Relaxed structures from a DFT study of interstitial H in amorphous Ga-Zn oxide (Ga:Zn = 1:1)

They can include metastable forms and reference structures, such as a clean host or a free molecule. Learned potentials proposed many of the starting structures, and made any amorphous part.

A periodic cell (Ga36HO90Zn36, charge +1), relaxed in r2SCAN:
163
Lattice="12.5286 0 0 0 12.5286 0 0 0 12.5286" pbc="T T T"
Zn 9.103 4.445 0.083
Ga 11.853 6.217 0.086
Ga 2.346 7.025 0.094
O 2.513 2.474 0.304
Ga 6.166 12.178 0.393
O 7.399 1.038 0.545
O 3.242 5.397 0.54
O 4.409 0.225 0.606
Ga 11.765 2.951 0.552
O 9.958 2.876 0.797
O 2.11 8.857 0.759
O 4.942 9.055 0.899
O 5.522 3.842 1.007
O 11.334 7.74 1.044
O 12.327 10.37 1.049
O 12.379 4.706 1.068
H 5.66 9.665 1.255
Ga 6.909 6.576 1.407
Zn 9.066 1.369 1.634
O 7.969 8.039 1.621
Ga 8.237 9.894 1.579
Zn 6.26 2.281 1.748
O 8.417 5.437 1.731
Ga 0.378 8.668 1.727
O 6.61 10.839 1.693
O 12.397 1.886 1.901
Zn 12.009 12.195 1.904
O 1.439 6.908 2.029
Zn 9.693 7.171 2.04
Ga 3.461 9.414 1.951
Ga 4.259 4.707 2.1
O 10.042 12.335 2.105
Zn 1.777 2.237 2.262
Ga 1.052 5.171 2.435
O 5.418 6.297 2.465
Zn 4.1 0.101 2.608
O 3.074 11.02 2.611
O 2.513 4.121 2.721
O 5.941 0.761 2.947
O 7.924 2.58 2.976
Ga 8.557 4.311 3.306
O 8.717 10.143 3.315
O 3.048 1.448 3.434
Zn 11.209 2.632 3.438
O 0.647 9.018 3.526
O 0.469 12.227 3.543
O 5.09 3.797 3.624
O 10.333 4.296 3.641
O 3.712 8.497 3.601
Zn 6.547 11.273 3.632
Ga 5.272 7.523 3.835
O 10.291 7.47 3.838
Zn 1.632 10.81 3.919
Ga 9.669 11.786 3.859
Zn 1.854 7.538 4.046
O 0.485 5.423 4.196
Ga 7.029 1.502 4.345
Zn 8.697 8.517 4.447
O 10.556 1.004 4.534
Ga 3.95 2.574 4.519
O 6.718 8.377 4.495
Zn 11.49 8.945 4.545
O 0.323 2.508 4.574
O 7.649 5.248 4.635
O 7.955 12.36 4.615
Zn 11.093 5.845 4.668
Ga 12.407 0.735 4.891
Ga 5.873 4.849 4.933
O 10.748 10.671 4.887
O 4.733 6.309 5.132
Ga 1.163 3.994 5.213
O 5.404 11.161 5.183
O 5.332 1.672 5.431
Zn 4.091 9.806 5.391
O 2.925 3.667 5.548
O 2.301 10.393 5.673
O 7.818 2.38 5.85
O 2.183 7.415 5.937
Zn 9.562 1.644 6.16
O 11.942 7.939 6.198
Zn 4.662 0.003 6.332
Zn 8.565 5.85 6.382
O 8.959 7.887 6.403
Zn 6.799 8.206 6.447
O 5.589 4.072 6.54
O 10.477 5.463 6.5
Zn 7.522 11.805 6.513
Ga 3.811 6.951 6.613
O 0.023 12.482 6.573
Zn 10.854 11.243 6.68
O 2.87 0.397 6.869
O 4.71 8.547 6.879
Ga 6.34 2.368 6.999
O 0.834 4.356 6.995
Ga 1.615 11.45 7.034
Ga 1.008 8.274 7.101
O 10.902 2.541 7.206
O 9.357 12.432 7.161
O 7.141 9.982 7.345
Zn 2.853 4.03 7.439
Ga 11.543 4.239 7.363
O 6.893 6.412 7.367
Ga 10.544 7.97 7.391
O 6.332 0.508 7.612
O 0.58 9.987 7.68
Zn 11.942 1.195 8.029
O 3.836 5.706 8.001
O 10.357 9.828 7.997
Ga 5.732 5.082 8.12
O 3.766 2.6 8.37
Ga 2.508 1.234 8.524
Zn 5.403 9.433 8.455
Ga 8.583 9.885 8.489
O 6.41 3.294 8.721
O 1.446 7.504 8.709
O 4.828 11.224 8.91
O 1.766 11.961 8.925
O 0.902 2.035 9.013
Zn 9.477 0.321 9.084
O 8.87 5.331 9.063
O 11.051 7.342 9.077
O 11.686 4.516 9.219
Zn 7.664 6.873 9.22
Zn 12.021 10.594 9.177
Ga 6.376 12.189 9.4
Zn 8.27 3.577 9.482
O 8.105 11.405 9.535
O 11.419 12.437 9.477
Zn 2.506 6.191 9.559
O 8.349 8.563 9.746
Ga 4.97 2.363 9.771
O 6.041 5.792 9.831
Ga 10.46 5.774 9.804
O 9.068 1.927 9.941
Ga 3.284 11.545 9.851
Ga 0.461 3.53 10.031
Zn 0.185 7.978 10.067
O 5.641 8.7 10.23
O 3.462 0.897 10.332
O 1.963 4.485 10.433
O 6.155 1.139 10.452
Zn 0.117 0.684 10.768
Ga 5.206 7.063 10.866
O 12.27 9.695 10.889
O 4.599 3.702 10.993
O 3.404 7.125 11.058
Zn 7.777 9.9 11.072
O 3.023 10.434 11.211
Zn 7.852 1.729 11.356
O 12.278 2.542 11.398
O 6.259 11.091 11.445
O 7.676 3.774 11.498
Zn 4.758 9.81 11.579
O 10.401 5.635 11.662
O 0.729 6.858 11.659
Ga 6.047 4.484 11.839
Ga 2.988 3.97 11.898
Zn 1.259 10.498 12.07
O 1.281 12.488 12.106
Ga 2.938 0.806 12.164
O 6.199 6.31 12.277
Zn 10.929 9.74 12.319
O 9.09 10.066 12.503

A periodic cell (Ga36HO90Zn36, charge +1), relaxed in HSE06:
163
Lattice="12.5286 0 0 0 12.5286 0 0 0 12.5286" pbc="T T T"
Zn 9.108 4.442 0.081
Ga 11.859 6.215 0.095
Ga 2.352 7.023 0.085
O 2.523 2.473 0.282
Ga 6.161 12.172 0.396
O 7.39 1.032 0.541
O 3.238 5.401 0.536
O 4.409 0.228 0.595
Ga 11.765 2.962 0.564
O 9.961 2.873 0.794
O 2.121 8.836 0.766
O 4.948 9.067 0.893
O 5.507 3.834 1.008
O 12.341 10.358 1.047
O 12.381 4.715 1.08
O 11.344 7.733 1.052
H 5.659 9.678 1.247
Ga 6.913 6.576 1.399
Zn 9.061 1.365 1.617
O 7.973 8.036 1.613
Ga 8.225 9.889 1.58
Zn 6.262 2.276 1.748
O 8.41 5.435 1.729
Ga 0.39 8.658 1.729
O 6.606 10.837 1.691
O 12.405 1.91 1.911
Ga 3.471 9.409 1.944
Zn 12.001 12.177 1.919
Zn 9.696 7.176 2.044
Ga 4.258 4.716 2.095
O 1.44 6.91 2.057
O 10.044 12.342 2.116
Zn 1.793 2.256 2.23
Ga 1.05 5.177 2.45
O 5.423 6.304 2.455
Zn 4.091 0.108 2.592
O 3.089 11.011 2.606
O 2.518 4.132 2.702
O 5.937 0.758 2.951
O 7.913 2.58 2.975
Ga 8.548 4.307 3.3
O 8.704 10.148 3.309
O 3.051 1.461 3.414
Zn 11.22 2.631 3.456
O 0.648 9.026 3.523
O 5.084 3.813 3.621
O 10.318 4.285 3.629
O 3.733 8.501 3.593
Zn 6.549 11.284 3.632
O 0.458 12.216 3.553
Ga 5.282 7.518 3.832
O 10.289 7.469 3.842
Zn 1.646 10.816 3.911
Ga 9.661 11.784 3.861
Zn 1.882 7.573 4.043
O 0.467 5.38 4.2
Ga 7.028 1.502 4.343
O 10.551 0.993 4.542
Ga 3.949 2.584 4.499
O 6.725 8.361 4.497
Zn 8.702 8.526 4.451
O 0.307 2.486 4.609
O 7.645 5.234 4.633
Zn 11.501 8.938 4.553
O 7.955 12.366 4.614
Zn 11.083 5.826 4.661
Ga 12.394 0.718 4.897
Ga 5.871 4.849 4.934
O 10.721 10.655 4.888
O 4.739 6.313 5.129
Ga 1.15 3.972 5.224
O 5.408 11.173 5.189
O 5.327 1.689 5.419
Zn 4.103 9.812 5.404
O 2.916 3.663 5.53
O 2.321 10.426 5.667
O 7.812 2.371 5.85
O 2.189 7.434 5.938
Zn 9.56 1.637 6.169
O 11.94 7.947 6.218
Zn 4.648 0.025 6.316
Zn 8.573 5.852 6.374
O 8.969 7.885 6.414
Zn 6.804 8.201 6.447
O 5.586 4.076 6.54
O 10.478 5.434 6.49
Zn 7.507 11.81 6.513
Ga 3.814 6.957 6.605
O 0.015 12.466 6.575
Zn 10.832 11.245 6.673
O 2.862 0.404 6.885
O 4.716 8.544 6.879
Ga 6.336 2.372 6.99
O 0.833 4.33 7.003
Ga 1.616 11.45 7.035
Ga 1.005 8.264 7.114
O 10.896 2.532 7.225
O 9.342 12.428 7.167
O 7.145 9.978 7.345
Zn 2.876 4.027 7.415
Ga 11.542 4.227 7.367
O 6.903 6.409 7.367
Ga 10.544 7.988 7.404
O 6.313 0.516 7.606
O 0.601 9.979 7.685
Zn 11.958 1.189 8.026
O 3.841 5.711 7.986
O 10.352 9.835 8.004
Ga 5.737 5.091 8.114
O 3.755 2.603 8.382
Ga 2.507 1.231 8.539
Zn 5.409 9.435 8.456
Ga 8.578 9.892 8.489
O 6.406 3.299 8.708
O 1.438 7.491 8.713
O 4.829 11.219 8.924
O 1.77 11.952 8.922
O 0.902 2.025 9.038
Zn 9.48 0.318 9.094
O 8.876 5.33 9.083
O 11.043 7.34 9.082
O 11.691 4.518 9.219
Zn 7.673 6.87 9.223
Zn 12.04 10.605 9.178
Ga 6.367 12.197 9.386
Zn 8.261 3.578 9.488
O 8.09 11.411 9.528
O 11.42 12.441 9.479
Zn 2.516 6.189 9.554
O 8.336 8.577 9.742
Ga 4.973 2.381 9.761
O 6.04 5.796 9.822
Ga 10.467 5.77 9.808
Ga 3.281 11.54 9.85
O 9.05 1.922 9.941
Ga 0.462 3.533 10.035
Zn 0.181 7.97 10.073
O 5.626 8.688 10.226
O 3.459 0.887 10.323
O 6.14 1.144 10.434
O 1.96 4.486 10.436
Zn 0.111 0.711 10.771
Ga 5.209 7.056 10.862
O 12.272 9.694 10.884
O 4.603 3.706 10.993
O 3.412 7.111 11.057
Zn 7.8 9.925 11.075
O 3.029 10.442 11.217
Zn 7.827 1.732 11.349
O 12.276 2.563 11.409
O 7.667 3.774 11.507
O 6.266 11.092 11.451
Zn 4.766 9.811 11.566
O 10.414 5.635 11.664
O 0.731 6.859 11.672
Ga 2.991 3.977 11.893
Ga 6.043 4.479 11.853
Ga 2.94 0.804 12.15
Zn 1.259 10.504 12.064
O 1.285 12.493 12.092
O 6.197 6.302 12.275
Zn 10.94 9.733 12.326
O 9.098 10.064 12.518

A periodic cell (Ga36O90Zn36), relaxed in r2SCAN:
162
Lattice="12.5286 0 0 0 12.5286 0 0 0 12.5286" pbc="T T T"
O 8.843 10.052 0.048
Zn 9.087 4.524 0.115
O 2.348 2.541 0.281
O 1.535 8.69 0.33
Ga 2.843 7.34 0.449
O 4.376 0.522 0.479
O 7.406 1.081 0.485
O 9.908 2.803 0.613
Ga 11.767 3.022 0.554
O 3.357 5.399 0.581
O 4.343 8.471 0.78
O 12.102 10.483 1.025
O 5.612 3.84 1.082
O 12.48 4.765 1.055
O 11.405 7.615 1.116
Ga 6.886 6.484 1.436
Ga 0.271 8.82 1.632
Ga 7.888 9.78 1.606
O 7.953 7.932 1.662
Zn 9.059 1.42 1.753
Zn 6.276 2.228 1.762
O 8.404 5.379 1.77
O 12.351 1.929 1.901
Zn 12.001 12.282 1.866
Zn 9.722 7.179 2.025
Ga 4.286 4.687 2.134
O 6.138 10.286 2.115
O 10.039 12.393 2.089
O 1.933 6.939 2.208
Ga 4.384 9.659 2.162
Zn 1.746 2.268 2.295
Ga 1.189 5.28 2.426
O 3.239 11.025 2.42
Zn 4.17 0.176 2.457
O 5.452 6.269 2.565
O 2.543 4.085 2.744
O 5.996 0.706 2.956
O 7.938 2.565 3.002
O 8.626 10.188 3.236
O 3.074 1.428 3.393
Ga 8.539 4.306 3.352
O 0.694 9.1 3.422
Zn 11.239 2.653 3.494
O 0.515 12.212 3.486
O 10.321 4.285 3.62
O 5.096 3.771 3.661
Zn 1.814 10.861 3.738
Zn 6.563 11.263 3.719
O 10.317 7.503 3.826
O 4.026 8.703 3.774
Ga 9.651 11.754 3.794
Ga 5.416 7.494 3.947
Zn 2.123 7.81 3.967
O 0.447 5.356 4.132
Ga 7.021 1.49 4.369
Zn 8.767 8.585 4.447
O 10.584 0.978 4.52
O 0.384 2.472 4.548
Ga 3.916 2.568 4.522
Zn 11.589 8.944 4.496
Zn 11.114 5.861 4.627
O 6.836 8.344 4.622
O 7.991 12.378 4.617
O 7.628 5.232 4.667
Ga 12.436 0.703 4.842
O 10.664 10.6 4.851
Ga 5.85 4.834 4.967
Ga 1.172 4 5.186
O 4.741 6.31 5.192
O 5.323 1.684 5.428
O 5.564 11.198 5.404
Zn 4.214 9.826 5.54
O 2.923 3.66 5.581
O 2.438 10.555 5.554
O 7.818 2.383 5.855
O 2.235 7.553 5.893
Zn 9.543 1.578 6.132
O 11.944 7.929 6.164
Zn 4.589 0.054 6.307
O 10.466 5.454 6.447
Zn 8.559 5.841 6.395
O 8.959 7.879 6.389
Zn 7.443 11.7 6.459
O 0 12.483 6.532
O 5.619 4.069 6.583
Zn 6.865 8.19 6.556
Zn 10.82 11.228 6.628
Ga 3.797 6.976 6.665
O 2.816 0.499 6.808
Ga 1.629 11.485 6.94
Ga 6.341 2.384 7.006
O 0.806 4.362 6.965
O 4.744 8.541 6.987
O 10.878 2.536 7.141
Ga 0.993 8.286 7.08
O 9.296 12.381 7.15
Ga 11.514 4.236 7.331
Ga 10.53 7.964 7.341
O 6.916 6.384 7.424
Zn 2.817 4.089 7.488
O 0.546 10.043 7.522
O 7.155 9.957 7.467
O 6.341 0.541 7.581
Zn 11.932 1.218 7.974
O 3.837 5.712 7.994
O 10.35 9.828 7.985
Ga 5.677 5.099 8.148
O 3.749 2.607 8.376
Ga 2.476 1.251 8.505
Zn 5.426 9.38 8.585
Ga 8.614 9.877 8.589
O 1.384 7.653 8.732
O 6.363 3.225 8.775
O 1.817 11.925 8.847
O 4.865 11.211 8.938
O 0.866 2.014 9.024
O 10.943 7.322 9.012
Zn 9.453 0.297 9.052
O 8.895 5.287 9.089
Zn 12.049 10.643 9.075
O 11.665 4.476 9.185
Ga 6.422 12.21 9.226
Zn 7.7 6.815 9.274
O 11.395 12.466 9.414
Zn 8.204 3.566 9.498
O 8.065 11.4 9.624
Ga 4.922 2.333 9.801
Ga 10.496 5.752 9.839
O 8.321 8.538 9.807
Ga 3.304 11.549 9.844
O 9.082 1.92 9.897
O 6.03 5.759 9.862
Zn 2.065 6.327 9.916
Ga 0.453 3.54 10.032
Zn 12.483 8.104 10.038
O 3.408 0.917 10.313
O 2.017 4.4 10.383
O 5.636 8.689 10.374
O 6.093 0.994 10.5
Zn 0.018 0.72 10.755
O 12.051 9.831 10.841
Ga 5.157 7.008 10.897
O 4.607 3.599 11.097
O 0.403 6.567 11.116
O 3.369 7.089 11.138
Zn 7.553 9.782 11.119
O 3.002 10.521 11.247
O 12.211 2.577 11.386
O 7.703 3.783 11.501
Zn 8.41 1.882 11.612
O 10.341 5.644 11.696
Zn 4.613 9.698 11.779
O 6.137 10.925 11.799
Ga 2.97 4.029 11.929
Ga 6.056 4.431 11.879
Zn 1.175 10.452 11.988
Ga 2.778 0.886 12.123
O 1.174 12.489 12.079
Ga 5.996 0.136 12.222
O 6.206 6.256 12.293
Zn 10.702 9.995 12.296
Ga 11.905 6.226 12.522

A periodic cell (Ga36O90Zn36), relaxed in HSE06:
162
Lattice="12.5286 0 0 0 12.5286 0 0 0 12.5286" pbc="T T T"
Ga 11.904 6.224 0.001
Zn 9.088 4.531 0.117
O 8.847 10.055 0.057
O 2.359 2.535 0.264
O 1.539 8.689 0.345
O 4.378 0.517 0.466
O 7.401 1.081 0.473
Ga 2.85 7.345 0.458
O 9.905 2.795 0.605
Ga 11.764 3.025 0.558
O 3.358 5.398 0.582
O 4.338 8.482 0.783
O 12.099 10.48 1.027
O 5.597 3.827 1.081
O 12.479 4.766 1.059
O 11.412 7.61 1.124
Ga 6.889 6.487 1.428
O 7.959 7.929 1.643
Ga 0.27 8.824 1.631
Ga 7.891 9.775 1.61
Zn 9.043 1.411 1.749
Zn 6.281 2.22 1.759
O 8.393 5.375 1.769
O 12.352 1.944 1.905
Zn 11.99 12.269 1.889
Zn 9.726 7.192 2.031
Ga 4.288 4.693 2.129
O 6.145 10.276 2.119
O 10.035 12.398 2.108
O 1.941 6.93 2.212
Ga 4.392 9.658 2.166
Zn 1.76 2.278 2.265
Zn 4.167 0.181 2.442
Ga 1.192 5.278 2.427
O 3.255 11.021 2.437
O 5.459 6.273 2.557
O 2.547 4.087 2.728
O 5.994 0.706 2.96
O 7.932 2.562 3.003
O 8.626 10.185 3.234
Ga 8.533 4.301 3.345
O 3.079 1.438 3.376
O 0.694 9.096 3.417
Zn 11.249 2.651 3.509
O 0.508 12.206 3.5
O 10.311 4.275 3.601
O 5.093 3.785 3.658
Zn 1.819 10.867 3.742
Zn 6.555 11.27 3.717
O 10.32 7.499 3.831
O 4.04 8.697 3.772
Ga 9.641 11.748 3.802
Ga 5.423 7.489 3.944
Zn 2.13 7.818 3.964
O 0.444 5.331 4.126
Ga 7.02 1.487 4.369
O 10.581 0.972 4.53
Ga 3.916 2.576 4.502
Zn 8.776 8.589 4.455
Zn 11.597 8.938 4.505
O 0.372 2.458 4.575
Zn 11.108 5.841 4.616
O 6.847 8.321 4.618
O 7.987 12.376 4.614
O 7.628 5.215 4.665
Ga 12.426 0.695 4.851
O 10.649 10.589 4.854
Ga 5.851 4.832 4.967
Ga 1.167 3.986 5.189
O 4.75 6.311 5.187
O 5.32 1.696 5.418
O 5.554 11.205 5.399
Zn 4.213 9.824 5.54
O 2.919 3.656 5.563
O 2.444 10.569 5.56
O 7.812 2.37 5.855
O 2.24 7.565 5.897
Zn 9.544 1.579 6.144
O 11.947 7.944 6.183
Zn 4.582 0.07 6.295
O 10.47 5.428 6.434
Zn 8.57 5.845 6.387
O 8.97 7.879 6.399
Zn 7.429 11.708 6.461
O 12.523 12.472 6.535
O 5.626 4.071 6.581
Zn 6.869 8.186 6.551
Zn 10.799 11.232 6.625
Ga 3.803 6.98 6.654
O 2.811 0.498 6.822
Ga 1.629 11.486 6.945
Ga 6.338 2.387 6.999
O 0.807 4.345 6.962
O 4.749 8.538 6.984
Ga 1 8.285 7.09
O 10.877 2.532 7.159
O 9.285 12.383 7.156
Ga 11.518 4.229 7.334
O 6.928 6.383 7.422
Ga 10.533 7.984 7.351
Zn 2.836 4.089 7.467
O 0.567 10.039 7.54
O 7.156 9.955 7.46
O 6.324 0.548 7.577
Zn 11.945 1.216 7.975
O 3.851 5.711 7.968
O 10.344 9.837 7.991
Ga 5.684 5.109 8.139
O 3.739 2.609 8.385
Ga 2.476 1.251 8.513
Zn 5.425 9.383 8.585
Ga 8.605 9.881 8.584
O 1.375 7.643 8.735
O 6.357 3.228 8.764
O 1.819 11.928 8.847
O 4.863 11.21 8.941
O 0.869 2.014 9.038
O 10.927 7.322 9.015
Zn 9.451 0.293 9.062
O 8.899 5.282 9.108
Zn 12.058 10.658 9.08
O 11.676 4.484 9.184
Ga 6.41 12.216 9.219
Zn 7.705 6.81 9.278
O 11.393 12.473 9.419
Zn 8.19 3.564 9.504
O 8.048 11.402 9.612
Ga 4.925 2.346 9.793
Ga 10.5 5.748 9.841
O 8.306 8.549 9.8
Ga 3.302 11.549 9.84
O 9.062 1.914 9.897
O 6.026 5.767 9.851
Zn 2.053 6.341 9.948
Ga 0.454 3.543 10.037
Zn 12.47 8.097 10.035
O 3.407 0.911 10.304
O 2.007 4.408 10.401
O 5.626 8.68 10.369
O 6.075 0.994 10.488
Zn 0.025 0.735 10.754
O 12.054 9.83 10.836
Ga 5.157 7.003 10.894
O 4.609 3.604 11.093
O 0.392 6.577 11.129
Zn 7.566 9.802 11.12
O 3.375 7.085 11.153
O 3.006 10.518 11.234
O 12.209 2.588 11.391
O 7.698 3.791 11.511
Zn 8.442 1.911 11.632
O 10.348 5.64 11.698
Zn 4.617 9.696 11.768
O 6.138 10.929 11.799
Ga 2.975 4.032 11.929
Ga 6.05 4.423 11.893
Zn 1.183 10.445 11.983
Ga 2.784 0.882 12.108
O 1.187 12.487 12.062
Ga 5.996 0.14 12.205
O 6.201 6.247 12.292
Zn 10.708 10.001 12.289

A periodic cell (Ga36HO90Zn36, charge +1), relaxed in r2SCAN:
163
Lattice="12.5286 0 0 0 12.5286 0 0 0 12.5286" pbc="T T T"
Zn 9.159 4.496 0.076
Ga 11.966 6.253 0.107
O 2.339 2.601 0.215
Ga 2.581 7.337 0.23
O 8.522 10.165 0.166
O 4.323 0.568 0.483
O 7.351 1.1 0.473
O 3.367 5.465 0.508
Ga 11.799 3.035 0.565
O 1.62 8.976 0.564
O 9.972 2.845 0.705
O 4.246 8.416 0.685
O 5.649 3.925 1.034
O 12.473 4.736 1.113
O 11.96 10.557 1.085
Zn 10.073 10.662 1.072
O 11.387 7.614 1.215
Ga 6.907 6.369 1.445
Zn 9.024 1.438 1.652
O 8.45 5.327 1.75
O 7.884 7.862 1.74
Ga 0.183 8.886 1.663
Ga 7.608 9.665 1.674
Zn 6.24 2.297 1.763
Zn 12.194 12.421 1.821
O 12.426 1.926 1.903
Ga 4.294 4.769 2.073
O 1.817 6.955 2.131
Zn 9.692 7.232 2.098
Ga 4.185 9.566 2.09
O 10.082 12.427 2.055
Zn 1.829 2.348 2.194
O 5.957 10.231 2.215
Zn 4.085 0.162 2.43
Ga 1.181 5.286 2.448
O 3.16 11.018 2.404
O 5.462 6.29 2.569
O 2.586 4.133 2.7
O 5.924 0.736 2.924
O 8.875 10.138 2.945
O 7.928 2.537 2.978
Ga 8.568 4.271 3.337
O 3.038 1.448 3.365
Zn 11.255 2.618 3.478
O 0.649 9.101 3.465
O 5.124 3.778 3.605
O 0.436 12.139 3.556
O 10.33 4.227 3.682
Zn 6.307 11.371 3.706
O 4.008 8.667 3.759
Zn 1.778 10.827 3.755
Ga 9.624 11.761 3.805
O 10.304 7.476 3.903
Ga 5.495 7.558 3.924
Zn 2.107 7.782 3.896
O 0.447 5.321 4.154
Ga 7.014 1.474 4.335
O 10.542 0.9 4.528
Ga 3.936 2.583 4.457
Zn 8.871 8.731 4.51
O 7.913 12.287 4.527
O 0.322 2.433 4.622
O 7.664 5.22 4.65
Zn 11.11 5.825 4.646
O 6.914 8.434 4.615
Zn 11.6 8.896 4.562
Ga 12.409 0.672 4.89
Ga 5.882 4.831 4.924
O 10.431 10.45 4.917
Ga 1.155 3.96 5.194
O 4.849 6.35 5.178
O 5.313 1.682 5.399
O 2.932 3.674 5.509
Zn 4.197 9.802 5.535
O 2.447 10.561 5.547
O 5.51 11.218 5.455
O 7.812 2.343 5.821
O 2.264 7.509 5.83
Zn 9.541 1.585 6.149
O 11.96 7.911 6.229
Zn 4.542 0.091 6.335
Zn 8.6 5.878 6.365
Zn 7.39 11.693 6.441
O 10.491 5.43 6.481
O 9.011 7.894 6.5
Zn 6.904 8.193 6.547
O 5.615 4.075 6.551
Ga 3.836 6.967 6.602
Zn 10.738 11.216 6.626
O 12.469 12.391 6.561
O 2.752 0.522 6.787
Ga 1.636 11.46 6.939
Ga 6.336 2.386 6.975
O 0.834 4.299 6.984
O 4.755 8.531 6.981
Ga 1.055 8.215 7.056
O 9.24 12.377 7.136
O 10.878 2.505 7.177
Ga 11.536 4.206 7.345
Zn 2.863 4.029 7.406
O 6.94 6.385 7.415
Ga 10.59 7.974 7.455
O 7.167 9.958 7.468
O 6.316 0.563 7.584
O 0.691 9.954 7.574
Zn 11.927 1.175 7.997
O 3.85 5.692 7.961
Ga 5.732 5.092 8.131
O 10.396 9.85 8.05
O 3.764 2.585 8.344
Ga 2.455 1.256 8.496
O 1.502 7.457 8.646
Zn 5.436 9.39 8.568
Ga 8.624 9.881 8.595
O 6.389 3.251 8.749
O 1.799 11.943 8.844
O 4.854 11.229 8.875
Zn 9.451 0.271 9.045
O 0.85 2 9.04
Zn 12.127 10.647 9.005
O 8.911 5.339 9.107
O 11.114 7.346 9.131
O 11.689 4.5 9.195
Ga 6.407 12.214 9.228
Zn 7.689 6.855 9.265
Zn 8.264 3.593 9.45
O 11.393 12.416 9.447
Zn 2.558 6.179 9.557
O 8.05 11.406 9.625
Ga 4.935 2.354 9.771
Ga 10.507 5.773 9.841
O 8.368 8.545 9.817
Ga 3.312 11.558 9.803
O 9.064 1.912 9.854
O 6.021 5.776 9.857
Ga 0.471 3.544 10.024
Zn 0.31 7.838 10.098
O 3.41 0.924 10.296
O 2.026 4.436 10.329
O 5.706 8.727 10.365
O 6.113 1.033 10.502
O 12.43 9.719 10.711
Zn 12.511 0.737 10.774
Ga 5.22 7.064 10.948
O 3.42 7.131 10.994
O 4.618 3.619 11.062
Zn 7.506 9.796 11.102
H 11.615 9.674 11.228
O 2.998 10.53 11.19
Zn 8.136 1.818 11.44
O 12.229 2.592 11.389
O 7.741 3.795 11.463
O 10.498 5.626 11.692
O 0.85 6.778 11.651
O 6.027 10.978 11.703
Ga 6.087 4.472 11.796
Zn 4.577 9.683 11.76
Ga 2.98 4.097 11.884
Ga 2.762 0.939 12.084
Zn 1.272 10.564 12.09
O 1.143 0.013 12.153
Ga 5.928 0.142 12.238
O 6.292 6.278 12.268
